Relaxed structures from a DFT study of a C dangling bond (backed by three Si) near the interface of SiO2 on 4H-SiC(1-100)

They can include metastable forms and reference structures, such as a clean host or a free molecule. Learned potentials proposed many of the starting structures, and made any amorphous part.

A periodic cell (C80H3O69Si112, charge -1), relaxed in r2SCAN:
264
Lattice="12.3112 0 0 0 10.0772 0 -0.1149 0.7693 25.09" pbc="T T T"
Si 7.628 5.17 0.194
Si 4.529 5.297 0.176
C 7.766 7.073 0.208
C 1.502 7.192 0.242
C 4.61 7.203 0.158
Si 1.494 5.307 0.315
Si 10.76 5.147 0.355
C 10.75 7.038 0.375
Si 6.096 2.691 1.139
Si 3.036 2.761 1.105
C 9.161 4.544 1.133
C 6.08 4.579 1.052
Si 3.062 7.841 1.134
Si 6.161 7.782 1.05
Si 0.001 2.65 1.161
Si 9.193 2.7 1.232
C -0.001 4.539 1.174
C 3.042 4.67 1.18
Si 9.221 7.765 1.197
Si 12.297 7.77 1.178
C 3.051 9.632 1.2
C 12.245 9.642 1.191
C 6.172 9.659 1.154
C 9.201 9.659 1.183
Si 1.566 0.178 1.994
Si 4.542 0.187 1.975
C 1.538 2.086 2.03
C 4.558 2.101 2.003
Si 7.662 0.191 2.085
Si 10.741 0.188 2.093
C 7.64 2.089 2.07
C 10.752 2.084 2.075
Si 6.113 5.221 2.872
Si 9.187 5.216 2.916
Si 12.293 5.205 2.945
Si 3.052 5.251 2.942
C 3.059 7.123 2.924
C 6.154 7.12 2.854
C 9.213 7.112 2.95
C 12.293 7.105 2.943
Si 1.521 2.701 3.805
Si 4.577 2.704 3.787
Si 7.655 2.707 3.827
Si 10.75 2.705 3.833
C 1.516 4.592 3.842
C 4.593 4.596 3.806
C 7.65 4.596 3.803
C 10.734 4.593 3.818
Si 7.666 7.74 3.806
Si 10.757 7.736 3.831
Si 1.527 7.756 3.816
Si 4.6 7.762 3.775
C 1.496 9.641 3.826
C 4.612 9.646 3.808
C 7.675 9.626 3.847
C 10.742 9.623 3.855
Si -0.02 0.183 4.716
Si 3.054 0.179 4.682
Si 6.125 0.186 4.702
Si 9.209 0.183 4.728
C 3.05 2.079 4.699
C 6.119 2.081 4.694
C 9.206 2.082 4.72
C 12.287 2.082 4.713
Si 1.51 5.228 5.608
Si 4.592 5.229 5.575
Si 7.662 5.228 5.582
Si 10.741 5.227 5.593
C 1.514 7.121 5.61
C 4.603 7.125 5.575
C 7.671 7.12 5.591
C 10.75 7.118 5.611
Si 3.046 2.704 6.463
Si 6.127 2.704 6.455
Si 9.212 2.707 6.489
Si 12.28 2.707 6.479
C 3.056 4.596 6.495
C 6.123 4.593 6.467
C 9.207 4.597 6.484
C 12.272 4.597 6.5
Si -0.026 7.745 6.498
Si 3.062 7.744 6.476
Si 6.135 7.748 6.47
Si 9.21 7.746 6.486
C -0.031 9.632 6.504
C 3.05 9.632 6.48
C 6.138 9.634 6.487
C 9.215 9.634 6.506
C 4.591 2.078 7.33
Si 4.591 10.259 7.35
C 1.5 2.08 7.36
C 7.667 2.082 7.358
C 10.752 2.09 7.4
Si 1.51 10.262 7.37
Si 7.674 10.264 7.371
Si 10.753 10.267 7.395
Si 6.124 5.226 8.231
C 6.147 7.118 8.248
Si 3.056 5.223 8.277
Si 9.21 5.23 8.26
Si 12.264 5.227 8.278
C -0.036 7.12 8.292
C 3.064 7.118 8.273
C 9.213 7.123 8.271
Si 1.489 2.698 9.125
Si 4.595 2.705 9.078
Si 7.665 2.708 9.121
C 7.657 4.596 9.102
Si 4.623 7.733 9.141
C 4.598 9.617 9.126
Si 10.753 2.714 9.185
C 1.491 4.589 9.152
C 4.61 4.594 9.17
C 10.729 4.606 9.214
Si 1.516 7.744 9.152
Si 7.677 7.75 9.152
Si 10.732 7.75 9.184
C 1.503 9.631 9.159
C 7.683 9.635 9.151
C 10.757 9.639 9.181
C 3.054 2.048 9.918
C 6.111 2.071 9.964
C 9.197 2.081 10.027
Si 3.062 10.227 10.008
Si 6.13 10.264 9.996
Si 9.218 10.274 10.05
C -0.013 2.099 10.112
Si -0.022 10.271 10.084
Si 7.649 5.236 10.846
Si 1.485 5.236 10.917
C 1.52 7.127 10.937
C 4.665 7.114 10.934
C 7.682 7.134 10.943
Si 4.649 5.22 10.98
Si 10.719 5.259 11.018
C 10.713 7.152 10.999
Si 3.037 2.7 11.612
Si 6.069 2.677 11.714
C 3.034 4.588 11.749
Si 9.21 2.687 11.797
C 9.122 4.563 11.779
Si 3.111 7.697 11.778
Si -0.029 7.764 11.813
Si 6.175 7.802 11.835
C 3.075 9.569 11.799
C 6.139 9.676 11.768
C 9.221 9.695 11.845
Si -0.014 2.755 11.927
C 6.208 4.55 11.862
C -0.044 4.65 11.931
Si 9.177 7.817 11.88
C -0.019 9.627 11.887
C 4.516 2.09 12.595
C 7.604 2.117 12.636
C 1.612 2.05 12.651
C 10.736 2.089 12.721
Si 1.568 10.222 12.689
Si 4.592 10.276 12.655
Si 7.649 10.329 12.678
Si 10.762 10.293 12.794
O 8.698 4.945 13.154
O 3.28 6.927 13.236
O 12.242 7.106 13.318
Si 7.154 4.449 13.524
Si 2.989 5.335 13.453
O 6.383 7.496 13.468
O 8.975 7.564 13.517
Si 0.081 5.507 13.615
H 10.668 2.48 13.746
O 7.309 2.837 13.891
O 2.122 2.521 13.955
Si 3.766 2.774 14.127
H 4.626 9.822 14.062
O 1.562 5.245 14.2
O 1.718 9.72 14.225
O 7.609 9.722 14.196
O 4.004 4.403 14.33
Si 7.655 8.092 14.342
O 10.82 9.831 14.371
O 11.377 5.09 14.801
O 6.649 5.124 14.87
O 4.2 2.079 15.494
O 2.788 7.745 15.745
Si 1.755 9.002 15.668
O 7.648 7.815 15.938
Si 11.183 9.414 15.899
O 0.231 8.52 15.967
Si 11.326 4.686 16.366
Si 6.105 5.168 16.387
O 11.015 3.098 16.454
O 5.073 6.419 16.452
O 9.95 8.679 16.609
O 11.516 0.619 16.806
Si 3.985 7.535 16.835
O 2.274 10.104 16.752
Si 4.189 2.846 16.921
O 5.479 3.792 16.964
O 2.947 3.869 17.085
O 0.441 4.938 17.132
O 10.112 5.455 17.084
O 4.619 9.037 17.092
O 7.411 5.278 17.283
Si 8.501 8.354 17.25
Si 11.695 2.04 17.476
O 0.934 2.433 17.712
Si 3.58 10.156 17.727
Si 1.527 3.939 17.837
O 4.161 1.581 17.94
Si 8.794 5.536 18.024
O 7.77 9.64 17.971
O 3.254 7.11 18.22
O 8.677 7.146 18.353
O 11.03 2.157 18.934
O 8.894 4.363 19.156
O 3.178 9.597 19.194
O 1.806 4.353 19.369
Si 8.019 10.203 19.513
Si 3.334 8.018 19.568
O 9.595 9.794 19.619
O 7.893 1.789 19.789
O 4.824 7.785 20.136
Si 8.56 3.252 20.33
O 11.699 8.169 20.353
Si 11.286 2.172 20.539
O 2.084 7.601 20.47
O 7.013 9.317 20.482
Si 10.676 9.382 20.751
Si 1.209 4.359 20.876
O 11.541 0.652 21.038
O 0.208 3.094 21.007
O 9.909 2.8 21.108
O 0.379 5.748 21.059
Si 0.613 7.356 21.092
Si 6.103 8.07 21.086
O 6.93 6.675 21.234
O 7.781 4.186 21.437
O 2.446 4.176 21.932
O 9.673 8.989 21.944
Si 7.801 5.656 22.167
O 9.241 6.439 22.335
O 5.473 8.324 22.538
O 0.628 7.911 22.588
Si 9.375 7.9 23.072
O 2.941 8.964 23.087
Si 2.75 4.531 23.489
Si 4.465 8.952 23.629
O 4.1 5.443 23.746
O 7.322 5.473 23.714
Si 1.424 8.817 23.662
O 0.748 10.31 23.652
O 5.005 10.501 23.691
O 7.659 0.91 23.858
O 10.5 0.881 23.89
O 1.46 5.44 23.898
O 7.995 8.242 23.899
H 10.691 5.499 24.034
O 10.651 8.129 24.045
O 2.865 3.279 24.543
Si 11.997 1.041 24.567
Si 6.175 1.12 24.552
Si 9.079 1.213 24.605
O 5.974 2.734 24.745
O -0.093 2.665 24.765
O 9.088 2.837 24.818

A periodic cell (C80H3O69Si112, net moment 1 μB), relaxed in r2SCAN:
264
Lattice="12.3112 0 0 0 10.0772 0 -0.1149 0.7693 25.09" pbc="T T T"
C 4.613 7.194 0.149
Si 7.631 5.171 0.184
Si 4.536 5.279 0.167
C 7.767 7.076 0.202
C 1.496 7.184 0.233
Si 10.756 5.148 0.346
Si 1.486 5.293 0.307
C 10.749 7.04 0.368
Si 6.105 2.699 1.135
Si 3.034 2.778 1.112
C 9.16 4.546 1.126
C 6.083 4.582 1.05
Si 3.063 7.748 1.122
Si 6.169 7.777 1.051
Si 9.191 2.702 1.223
Si 12.3 2.657 1.154
C -0.005 4.541 1.171
C 3.042 4.676 1.179
Si 9.22 7.763 1.196
Si 12.289 7.764 1.179
C 12.238 9.643 1.187
C 6.178 9.66 1.156
C 9.199 9.658 1.176
C 3.053 9.575 1.341
Si 1.495 0.204 2.034
Si 4.612 0.213 2.016
C 1.534 2.092 2.025
C 4.56 2.107 2
Si 7.673 0.195 2.087
Si 10.729 0.191 2.093
C 7.641 2.091 2.067
C 10.749 2.086 2.07
Si 3.051 5.244 2.945
Si 6.116 5.221 2.873
Si 9.187 5.217 2.913
Si 12.289 5.205 2.945
C 3.06 7.13 2.924
C 6.154 7.121 2.851
C 9.213 7.113 2.946
C 12.292 7.106 2.94
Si 1.518 2.708 3.813
Si 4.577 2.711 3.796
Si 7.658 2.711 3.827
Si 10.747 2.708 3.833
C 1.515 4.597 3.839
C 4.593 4.601 3.804
C 7.65 4.599 3.799
C 10.733 4.596 3.814
Si 1.518 7.75 3.822
Si 7.67 7.74 3.81
Si 10.753 7.736 3.834
Si 4.609 7.755 3.781
C 1.501 9.639 3.826
C 4.606 9.644 3.81
C 7.675 9.628 3.845
C 10.74 9.626 3.851
Si 3.053 0.187 4.696
Si 6.134 0.192 4.71
Si 9.209 0.186 4.733
Si 12.281 0.189 4.724
C 3.049 2.083 4.697
C 6.119 2.084 4.691
C 9.205 2.084 4.717
C 12.286 2.086 4.709
Si 1.509 5.229 5.614
Si 4.592 5.23 5.581
Si 7.662 5.23 5.584
Si 10.74 5.229 5.595
C 1.514 7.124 5.606
C 4.602 7.127 5.571
C 7.671 7.122 5.588
C 10.75 7.12 5.608
Si 3.046 2.708 6.47
Si 6.127 2.708 6.46
Si 9.211 2.71 6.492
Si 12.279 2.711 6.484
C 3.055 4.599 6.493
C 6.124 4.596 6.464
C 9.207 4.599 6.482
C 12.271 4.6 6.497
Si -0.028 7.746 6.502
Si 3.062 7.745 6.481
Si 6.137 7.748 6.473
Si 9.21 7.747 6.49
C -0.029 9.634 6.499
C 3.05 9.634 6.478
C 6.135 9.636 6.482
C 9.215 9.636 6.503
C 4.591 2.081 7.328
C 1.499 2.083 7.359
C 7.666 2.084 7.355
C 10.752 2.092 7.397
Si 1.509 10.266 7.375
Si 4.592 10.263 7.355
Si 7.674 10.267 7.374
Si 10.752 10.27 7.398
Si 6.124 5.228 8.235
C 6.146 7.12 8.244
Si 3.056 5.226 8.281
Si 9.21 5.232 8.264
Si 12.264 5.229 8.282
C -0.036 7.122 8.289
C 3.063 7.121 8.269
C 9.213 7.125 8.268
Si 1.489 2.701 9.13
Si 4.595 2.708 9.082
Si 7.665 2.711 9.125
C 7.657 4.598 9.099
Si 4.623 7.735 9.143
C 4.598 9.619 9.123
C 7.682 9.637 9.147
Si 10.753 2.717 9.188
C 1.491 4.592 9.151
C 4.61 4.597 9.168
C 10.729 4.609 9.212
Si 1.515 7.746 9.155
Si 7.677 7.752 9.153
Si 10.732 7.752 9.186
C 1.503 9.633 9.157
C 10.758 9.641 9.178
C 3.054 2.051 9.917
C 6.111 2.073 9.962
C 9.198 2.083 10.025
Si 3.062 10.23 10.011
Si 6.13 10.267 9.998
C -0.013 2.102 10.111
Si -0.022 10.274 10.087
Si 9.218 10.277 10.05
Si 7.648 5.238 10.848
Si 1.485 5.238 10.92
C 1.52 7.129 10.934
C 4.665 7.116 10.931
C 7.682 7.136 10.939
Si 4.649 5.223 10.983
Si 10.72 5.261 11.021
C 10.713 7.154 10.996
Si 3.037 2.702 11.615
Si 6.068 2.679 11.716
C 3.035 4.59 11.748
Si 9.211 2.689 11.798
C 9.123 4.565 11.778
Si 3.111 7.7 11.778
Si -0.028 7.767 11.813
Si 6.175 7.804 11.834
C 3.075 9.571 11.796
C 6.139 9.678 11.766
C 9.222 9.697 11.841
Si -0.014 2.758 11.931
C 6.208 4.552 11.86
C -0.044 4.653 11.931
Si 9.177 7.82 11.879
C -0.019 9.63 11.885
C 4.516 2.092 12.594
C 7.605 2.119 12.635
C 1.612 2.051 12.652
C 10.736 2.09 12.72
Si 1.569 10.223 12.692
Si 4.592 10.278 12.656
Si 7.649 10.33 12.678
Si 10.762 10.294 12.795
O 8.698 4.947 13.151
O 3.282 6.929 13.234
O 12.242 7.109 13.316
Si 7.155 4.451 13.525
Si 2.99 5.337 13.456
O 6.382 7.495 13.463
O 8.974 7.564 13.512
Si 0.081 5.51 13.618
H 10.665 2.481 13.746
O 7.309 2.838 13.889
O 2.123 2.523 13.954
Si 3.767 2.775 14.129
H 4.627 9.821 14.061
O 1.562 5.249 14.199
O 1.722 9.716 14.223
O 7.609 9.721 14.193
O 4.006 4.404 14.329
Si 7.654 8.091 14.34
O 10.821 9.827 14.367
O 11.377 5.095 14.802
O 6.648 5.127 14.867
O 4.203 2.077 15.493
O 2.791 7.742 15.745
Si 1.758 8.999 15.668
O 7.647 7.812 15.934
Si 11.184 9.411 15.896
O 0.233 8.52 15.965
Si 11.331 4.689 16.368
Si 6.11 5.165 16.388
O 11.015 3.102 16.456
O 5.076 6.415 16.459
O 9.952 8.675 16.605
O 11.513 0.619 16.802
Si 3.987 7.53 16.835
O 2.278 10.102 16.752
Si 4.197 2.842 16.922
O 5.487 3.787 16.963
O 2.955 3.865 17.087
O 0.449 4.938 17.13
O 10.124 5.464 17.093
O 4.622 9.031 17.098
Si 8.501 8.354 17.243
O 7.421 5.272 17.276
Si 11.696 2.04 17.47
O 0.935 2.43 17.709
Si 3.584 10.154 17.725
Si 1.532 3.934 17.83
O 4.168 1.577 17.941
Si 8.799 5.54 18.022
O 7.771 9.644 17.959
O 3.254 7.105 18.222
O 8.672 7.149 18.353
O 11.032 2.152 18.933
O 8.899 4.371 19.161
O 3.18 9.597 19.195
O 1.807 4.344 19.367
Si 8.019 10.21 19.495
Si 3.332 8.018 19.563
O 9.593 9.798 19.612
O 7.892 1.793 19.78
O 4.814 7.781 20.152
Si 8.563 3.252 20.322
O 11.692 8.16 20.345
Si 11.283 2.165 20.534
O 2.083 7.605 20.475
O 7.015 9.322 20.469
Si 10.673 9.38 20.738
Si 1.207 4.345 20.868
O 11.541 0.645 21.042
O 0.205 3.084 21.015
O 9.907 2.792 21.107
O 0.386 5.739 21.063
Si 0.608 7.347 21.073
Si 6.11 8.076 21.069
O 6.934 6.683 21.238
O 7.782 4.183 21.438
O 2.443 4.151 21.933
O 9.672 8.987 21.938
Si 7.801 5.653 22.159
O 9.242 6.433 22.346
O 5.498 8.358 22.533
O 0.614 7.906 22.576
Si 9.376 7.9 23.063
O 2.938 8.961 23.104
Si 2.748 4.508 23.482
Si 1.41 8.8 23.642
Si 4.472 8.941 23.614
O 4.099 5.42 23.747
O 7.312 5.475 23.71
O 0.773 10.312 23.682
O 4.957 10.507 23.745
O 7.647 0.904 23.855
O 10.497 0.876 23.885
O 1.462 5.423 23.898
O 8.001 8.249 23.901
H 10.699 5.499 24.026
O 10.653 8.134 24.042
Si 11.988 1.044 24.559
Si 6.171 1.125 24.552
Si 9.072 1.21 24.596
O 2.863 3.262 24.557
O 5.967 2.735 24.744
O -0.093 2.664 24.763
O 9.082 2.832 24.811

A periodic cell (C80H3O69Si112, charge +1), relaxed in r2SCAN:
264
Lattice="12.3112 0 0 0 10.0772 0 -0.1149 0.7693 25.09" pbc="T T T"
C 4.621 7.193 0.146
Si 7.634 5.167 0.172
Si 4.542 5.271 0.16
C 7.774 7.074 0.192
C 1.495 7.184 0.23
Si 10.758 5.146 0.336
Si 1.486 5.287 0.302
C 10.748 7.04 0.36
C 6.085 4.582 1.048
Si 6.113 2.701 1.129
Si 12.298 2.659 1.149
Si 3.036 2.781 1.106
C 9.162 4.547 1.121
Si 3.068 7.715 1.111
Si 6.175 7.774 1.053
Si 9.194 2.703 1.217
C -0.003 4.542 1.169
C 3.044 4.677 1.178
Si 9.224 7.766 1.196
Si 12.29 7.763 1.179
C 12.239 9.641 1.185
C 6.184 9.658 1.155
C 9.201 9.658 1.169
C 3.059 9.53 1.451
Si 1.474 0.216 2.038
Si 4.64 0.225 2.017
C 1.537 2.093 2.024
C 4.561 2.108 1.997
Si 7.681 0.198 2.087
Si 10.726 0.194 2.091
C 7.643 2.093 2.064
C 10.751 2.087 2.067
C 6.156 7.121 2.85
Si 3.052 5.233 2.944
Si 6.122 5.22 2.871
Si 9.188 5.217 2.909
Si 12.286 5.204 2.943
C 3.061 7.132 2.937
C 9.214 7.115 2.942
C 12.291 7.106 2.937
Si 1.519 2.709 3.816
Si 4.579 2.713 3.799
Si 7.662 2.714 3.826
Si 10.746 2.711 3.831
C 1.515 4.599 3.838
C 4.595 4.603 3.802
C 7.653 4.601 3.797
C 10.733 4.597 3.812
Si 1.513 7.744 3.826
Si 4.617 7.749 3.785
Si 7.673 7.741 3.812
Si 10.752 7.737 3.836
C 1.509 9.631 3.838
C 4.598 9.636 3.82
C 7.678 9.63 3.842
C 10.74 9.627 3.848
Si 3.054 0.194 4.707
Si 6.147 0.201 4.711
Si 9.21 0.19 4.735
Si 12.27 0.197 4.726
C 3.051 2.086 4.696
C 6.121 2.088 4.688
C 9.207 2.086 4.714
C 12.286 2.088 4.707
Si 1.509 5.227 5.618
Si 4.593 5.228 5.585
Si 7.664 5.231 5.585
Si 10.739 5.23 5.596
C 1.514 7.123 5.607
C 4.603 7.126 5.572
C 7.672 7.124 5.586
C 10.749 7.121 5.605
Si 3.046 2.71 6.476
Si 6.129 2.711 6.463
Si 9.212 2.713 6.493
Si 12.279 2.713 6.487
C 3.056 4.6 6.493
C 6.125 4.597 6.463
C 9.207 4.601 6.48
C 12.271 4.601 6.495
Si 3.062 7.746 6.483
Si 6.14 7.748 6.475
Si 9.211 7.748 6.492
Si 12.28 7.746 6.504
C -0.026 9.634 6.496
C 3.05 9.635 6.481
C 6.132 9.636 6.477
C 9.216 9.637 6.501
C 4.592 2.084 7.327
C 1.499 2.085 7.358
C 7.667 2.086 7.353
C 10.752 2.093 7.396
Si 1.508 10.269 7.381
Si 4.593 10.268 7.36
Si 7.678 10.271 7.375
Si 10.75 10.273 7.4
Si 6.124 5.229 8.237
C 6.146 7.122 8.242
Si 3.056 5.227 8.286
Si 9.21 5.234 8.266
Si 12.264 5.231 8.285
C -0.036 7.124 8.287
C 3.063 7.122 8.267
C 9.213 7.127 8.266
Si 1.489 2.703 9.134
Si 4.595 2.71 9.086
Si 7.665 2.714 9.127
C 7.657 4.6 9.099
Si 4.624 7.738 9.145
C 4.598 9.621 9.123
C 7.68 9.639 9.143
Si 10.755 2.719 9.19
C 1.491 4.593 9.151
C 4.61 4.599 9.168
C 10.728 4.61 9.211
Si 1.514 7.748 9.157
Si 7.678 7.753 9.154
Si 10.732 7.752 9.187
C 1.503 9.635 9.156
C 10.759 9.642 9.175
C 3.054 2.053 9.917
C 6.111 2.076 9.962
C 9.198 2.085 10.024
Si 3.062 10.233 10.015
Si 6.13 10.27 10.001
C -0.014 2.103 10.111
Si -0.021 10.276 10.091
Si 9.219 10.279 10.052
Si 7.646 5.241 10.85
Si 1.485 5.24 10.924
C 1.52 7.131 10.932
C 4.665 7.119 10.929
C 7.682 7.139 10.936
Si 4.647 5.225 10.988
Si 10.722 5.262 11.024
C 10.713 7.154 10.994
Si 3.037 2.704 11.619
Si 6.066 2.682 11.719
C 3.035 4.593 11.749
Si 9.214 2.689 11.8
C 9.12 4.567 11.781
Si 3.111 7.703 11.78
Si -0.029 7.768 11.815
Si 6.175 7.806 11.835
C 3.075 9.573 11.796
C 6.139 9.681 11.765
C 9.222 9.698 11.838
Si -0.013 2.759 11.934
C 6.207 4.555 11.861
C -0.044 4.654 11.931
Si 9.177 7.82 11.88
C -0.018 9.631 11.884
C 4.516 2.094 12.596
C 7.603 2.12 12.638
C 1.612 2.052 12.655
C 10.735 2.09 12.722
Si 1.569 10.224 12.697
Si 4.592 10.28 12.66
Si 7.651 10.33 12.681
Si 10.764 10.294 12.799
O 8.699 4.945 13.15
O 3.284 6.931 13.232
O 12.24 7.109 13.315
Si 7.152 4.457 13.531
Si 2.991 5.339 13.46
O 6.383 7.493 13.46
O 8.973 7.561 13.509
Si 0.08 5.511 13.623
H 10.665 2.482 13.747
O 7.316 2.84 13.885
O 2.122 2.527 13.953
Si 3.767 2.777 14.135
H 4.628 9.819 14.063
O 1.562 5.251 14.199
O 1.724 9.713 14.223
O 7.611 9.717 14.192
O 4.008 4.405 14.327
Si 7.654 8.087 14.343
O 10.82 9.824 14.366
O 11.373 5.089 14.798
O 6.651 5.127 14.874
O 4.203 2.075 15.495
O 2.789 7.738 15.746
Si 1.756 8.996 15.671
O 7.645 7.806 15.934
Si 11.184 9.408 15.897
O 0.231 8.515 15.961
Si 11.325 4.686 16.366
Si 6.106 5.164 16.395
O 11.01 3.099 16.453
O 5.072 6.413 16.458
O 9.949 8.671 16.6
O 11.511 0.616 16.8
Si 3.984 7.528 16.838
O 2.274 10.099 16.753
Si 4.194 2.84 16.925
O 5.485 3.784 16.963
O 2.952 3.865 17.082
O 0.444 4.937 17.125
O 10.115 5.462 17.084
O 4.618 9.029 17.102
Si 8.5 8.351 17.242
O 7.413 5.274 17.289
Si 11.693 2.037 17.467
O 0.932 2.429 17.707
Si 3.58 10.153 17.727
Si 1.528 3.933 17.823
O 4.163 1.576 17.944
Si 8.798 5.541 18.022
O 7.769 9.643 17.952
O 3.252 7.102 18.226
O 8.673 7.15 18.354
O 11.03 2.148 18.931
O 8.904 4.374 19.163
O 3.175 9.596 19.198
O 1.801 4.345 19.362
Si 8.017 10.213 19.485
Si 3.327 8.017 19.563
O 9.591 9.798 19.607
O 7.89 1.793 19.774
O 4.805 7.781 20.166
Si 8.564 3.249 20.314
O 11.686 8.156 20.345
Si 11.281 2.162 20.53
O 2.08 7.606 20.483
O 7.015 9.324 20.463
Si 10.67 9.38 20.729
Si 1.202 4.34 20.859
O 0.202 3.08 21.017
O 11.539 10.719 21.045
O 9.904 2.786 21.108
O 0.384 5.735 21.069
Si 0.602 7.342 21.067
Si 6.113 8.08 21.059
O 6.934 6.686 21.238
O 7.781 4.179 21.436
O 2.441 4.144 21.928
O 9.671 8.988 21.936
Si 7.799 5.648 22.148
O 9.24 6.428 22.351
O 5.516 8.372 22.535
O 0.605 7.902 22.577
Si 9.373 7.898 23.051
O 2.94 8.953 23.105
Si 2.748 4.502 23.47
Si 1.409 8.796 23.629
Si 4.476 8.94 23.602
O 4.1 5.414 23.745
O 7.307 5.473 23.704
O 0.787 10.314 23.692
O 4.939 10.511 23.764
O 7.644 0.901 23.853
O 10.501 0.874 23.884
O 1.466 5.419 23.897
O 8.002 8.253 23.904
H 10.707 5.497 24.018
O 10.644 8.138 24.042
Si 11.99 1.048 24.55
Si 6.171 1.128 24.545
Si 9.073 1.21 24.586
O 2.864 3.259 24.557
O 5.967 2.736 24.743
O -0.088 2.665 24.762
O 9.082 2.831 24.806
